Relaxed structures: P41212 TeO2(100) on Fm-3m BaTe(100)

2 cells of TeO2(100) on 3 of BaTe(100), with [010] along [011]; the film is strained by +3.9% and −2.0% in the plane and −2.2% along its normal. The learned potential PET-MAD placed the film on the substrate, for up to three pairs of terminations. DFT then relaxed up to 6 Å on each side of the interface, with the rest of the substrate held and the rest of the film rigid, and the same atoms of each slab alone.

The interface (18 Ba, 64 O and 50 Te atoms), relaxed in r2SCAN+rVV10:
132
Lattice="4.9642 0 0 0 14.8927 0 0 0 51.84" pbc="T T F"
Te 0.005 0.005 6.816
Te 0.005 4.969 6.816
Te 0.005 9.933 6.816
Ba 2.488 2.485 6.896
Ba 2.488 7.449 6.896
Ba 2.488 12.414 6.896
Ba 0.006 0.006 10.297
Te 2.486 2.488 10.317
Ba 0.006 4.97 10.297
Te 2.486 7.453 10.317
Ba 0.006 9.934 10.297
Te 2.486 12.417 10.317
Te 0 0 13.819
Ba 2.482 2.482 13.819
Te 0 4.964 13.819
Ba 2.482 7.446 13.819
Te 0 9.928 13.819
Ba 2.482 12.411 13.819
Ba 0 0 17.329
Te 2.482 2.482 17.329
Ba 0 4.964 17.329
Te 2.482 7.446 17.329
Ba 0 9.928 17.329
Te 2.482 12.411 17.329
Te 0 14.883 20.701
Ba 2.481 2.531 20.812
Ba 2.495 7.452 20.819
Ba 2.494 12.346 20.826
Te 0 5.001 20.968
Te 0.013 9.89 20.963
Ba 0.054 14.882 24.058
Te 2.422 2.339 24.239
Te 2.568 12.47 24.302
Te 2.195 7.298 24.449
Ba 4.816 4.641 24.942
Ba 0.037 10.129 25.096
O 4.26 0.486 26.625
Te 2.482 14.792 26.663
O 4.095 6.187 27.034
O 3.484 9.103 27.074
O 0.462 3.526 27.239
Te 2.483 7.518 27.185
O 0.956 8.852 27.38
O 0.08 11.325 27.549
O 2.876 13.42 27.926
O 1.869 1.141 28.084
Te 0.255 2.153 28.431
Te 4.868 9.816 28.642
Te 4.843 5.655 28.811
Te 4.697 13.226 28.827
O 3.567 4.388 29.379
O 4.02 7.158 29.646
O 1.672 10.138 29.752
O 3.881 11.828 29.807
O 1.397 2.838 29.864
O 4.216 14.659 30.047
O 1.309 12.9 30.384
O 1.155 5.533 30.7
Te 2.251 11.432 31.047
Te 2.202 4.034 31.106
Te 2.587 0.211 31.177
Te 2.483 7.665 31.238
O 3.587 1.684 31.843
O 3.659 9.022 31.808
O 0.572 3.543 32.277
O 0.572 10.989 32.277
O 3.051 6.254 32.376
O 3.051 13.7 32.376
O 1.102 0.654 32.757
O 1.102 8.1 32.757
Te 0.051 2.098 33.391
Te 0.051 9.545 33.391
Te 4.74 5.83 33.586
Te 4.74 13.276 33.586
O 3.677 4.39 34.216
O 3.677 11.836 34.216
O 1.736 2.534 34.602
O 1.736 9.98 34.602
O 4.223 7.271 34.71
O 4.223 14.717 34.71
O 1.197 5.411 35.103
O 1.197 12.858 35.103
Te 2.256 3.97 35.732
Te 2.256 11.416 35.732
Te 2.534 0.241 35.916
Te 2.534 7.688 35.916
O 3.578 1.692 36.549
O 3.578 9.138 36.549
O 0.572 3.543 36.949
O 0.572 10.989 36.949
O 3.051 6.254 37.048
O 3.051 13.7 37.048
O 1.102 0.654 37.429
O 1.102 8.1 37.429
Te 0.051 2.098 38.064
Te 0.051 9.545 38.064
Te 4.74 5.83 38.259
Te 4.74 13.276 38.259
O 3.677 4.39 38.888
O 3.677 11.836 38.888
O 1.736 2.534 39.275
O 1.736 9.98 39.275
O 4.223 7.271 39.382
O 4.223 14.717 39.382
O 1.154 5.364 39.841
O 1.154 12.811 39.841
Te 2.235 3.934 40.469
Te 2.235 11.38 40.469
Te 2.53 0.215 40.586
Te 2.53 7.661 40.586
O 3.575 1.633 41.308
O 3.575 9.079 41.308
O 0.64 3.375 41.704
O 3.121 6.242 41.679
O 0.64 10.822 41.704
O 3.121 13.689 41.679
O 1.083 0.555 42.149
O 1.083 8.002 42.149
Te 0.012 1.957 42.841
Te 0.012 9.404 42.841
Te 4.73 5.941 43.023
Te 4.73 13.387 43.023
O 3.411 4.488 43.501
O 3.411 11.935 43.501
O 4.167 7.335 44.054
O 4.167 14.781 44.054
O 1.698 2.425 44.22
O 1.698 9.871 44.22
O 0.841 5.149 44.75
O 0.841 12.595 44.75
Te 2.301 4.011 44.99
Te 2.301 11.457 44.99

The strained slab of P41212 TeO2(100) alone (64 O and 32 Te atoms), relaxed in r2SCAN+rVV10:
96
Lattice="4.9642 0 0 0 14.8927 0 0 0 32" pbc="T T F"
Te 2.519 0.35 6.858
Te 2.519 7.798 6.859
O 3.968 1.482 7.099
O 3.968 8.93 7.1
O 3.108 6.22 7.618
O 3.108 13.665 7.617
O 0.624 3.663 7.81
O 0.624 11.112 7.81
O 1.394 0.831 8.326
O 1.394 8.278 8.327
Te 0.086 2.266 8.831
Te 0.087 9.714 8.831
Te 4.785 5.733 9.019
Te 4.785 13.181 9.02
O 3.693 4.356 9.698
O 3.693 11.803 9.698
O 4.162 7.161 10.128
O 4.162 14.608 10.129
O 1.681 2.58 10.164
O 1.681 10.027 10.164
O 1.208 5.402 10.541
O 1.208 12.85 10.541
Te 2.265 3.996 11.256
Te 2.265 11.444 11.256
Te 2.559 0.265 11.365
Te 2.559 7.711 11.364
O 3.632 1.694 11.987
O 3.631 9.14 11.988
O 0.577 3.605 12.45
O 3.056 6.316 12.549
O 0.577 11.051 12.45
O 3.056 13.762 12.549
O 1.107 0.715 12.931
O 1.107 8.162 12.931
Te 0.056 2.16 13.565
Te 0.056 9.606 13.565
Te 4.745 5.892 13.76
Te 4.745 13.338 13.76
O 3.682 4.451 14.389
O 3.682 11.898 14.389
O 1.74 2.595 14.776
O 1.74 10.042 14.776
O 4.228 7.333 14.883
O 4.228 14.779 14.883
O 1.201 5.473 15.277
O 1.201 12.919 15.277
Te 2.26 4.031 15.905
Te 2.26 11.477 15.905
Te 2.539 0.303 16.09
Te 2.539 7.749 16.09
O 3.583 1.753 16.723
O 3.583 9.2 16.723
O 0.577 3.605 17.123
O 0.577 11.051 17.123
O 3.056 6.316 17.222
O 3.056 13.762 17.222
O 1.107 0.715 17.603
O 1.107 8.162 17.603
Te 0.056 2.16 18.237
Te 0.056 9.606 18.237
Te 4.745 5.892 18.433
Te 4.745 13.338 18.433
O 3.682 4.451 19.062
O 3.682 11.898 19.062
O 1.74 2.595 19.448
O 1.74 10.042 19.448
O 4.228 7.333 19.556
O 4.228 14.779 19.556
O 1.159 5.426 20.014
O 1.159 12.872 20.014
Te 2.24 3.995 20.642
Te 2.24 11.441 20.642
Te 2.535 0.277 20.759
Te 2.535 7.723 20.759
O 3.579 1.694 21.481
O 3.579 9.141 21.481
O 0.644 3.437 21.878
O 3.126 6.304 21.852
O 0.644 10.883 21.878
O 3.126 13.75 21.852
O 1.087 0.617 22.323
O 1.087 8.063 22.323
Te 0.016 2.019 23.015
Te 0.016 9.465 23.015
Te 4.734 6.002 23.197
Te 4.734 13.449 23.197
O 3.415 4.55 23.675
O 3.415 11.996 23.675
O 4.171 7.397 24.227
O 4.171 14.843 24.227
O 1.703 2.486 24.394
O 1.703 9.932 24.394
O 0.845 5.21 24.924
O 0.845 12.657 24.924
Te 2.306 4.072 25.164
Te 2.306 11.519 25.164
